Relaxed structures from a DFT study of the gas-phase reaction Si(CH3)3(N(CH3)2) + Si(OOH)(OSiH3)3 → Si(CH3)3(OOSi(OSiH3)3) + HN(CH3)2; second reactant: a molecular model of a hydroperoxide, surface modeled: silica

They can include metastable forms and fragments. Learned potentials proposed many of the starting structures.

The reactants' complex (5 C, 25 H, 1 N, 5 O and 5 Si atoms, singlet), relaxed in ωB97X-D3(BJ):
41
pbc="F F F"
C 1.648 -2.062 -1.56
H 2.479 -1.461 -1.168
H 1.88 -2.35 -2.603
H 1.592 -2.985 -0.959
N 0.39 -1.318 -1.451
C -0.746 -2.148 -1.859
H -0.845 -3.018 -1.187
H -1.68 -1.572 -1.798
H -0.637 -2.528 -2.892
Si 0.402 0.315 -2.145
C -1.099 1.231 -1.525
H -1.078 2.263 -1.913
H -2.043 0.773 -1.857
H -1.107 1.285 -0.427
C 1.967 1.178 -1.618
H 2.859 0.771 -2.118
H 1.896 2.245 -1.884
H 2.105 1.107 -0.529
C 0.338 0.195 -4.014
H -0.595 -0.273 -4.363
H 0.393 1.2 -4.464
H 1.183 -0.392 -4.41
O 0.281 -1.192 1.244
H 0.255 -1.213 0.231
O 0.842 0.129 1.437
Si -0.174 0.759 2.59
O -1.704 0.795 2.05
Si -2.828 -0.372 1.762
H -4.166 0.243 1.948
H -2.721 -0.865 0.367
H -2.662 -1.506 2.702
O -0.083 -0.098 3.953
Si 0.518 -1.557 4.424
H 0.589 -1.539 5.907
H 1.876 -1.768 3.867
H -0.384 -2.652 3.993
O 0.34 2.27 2.829
Si 0.204 3.703 2.036
H -1.122 4.312 2.304
H 1.276 4.601 2.527
H 0.36 3.494 0.573
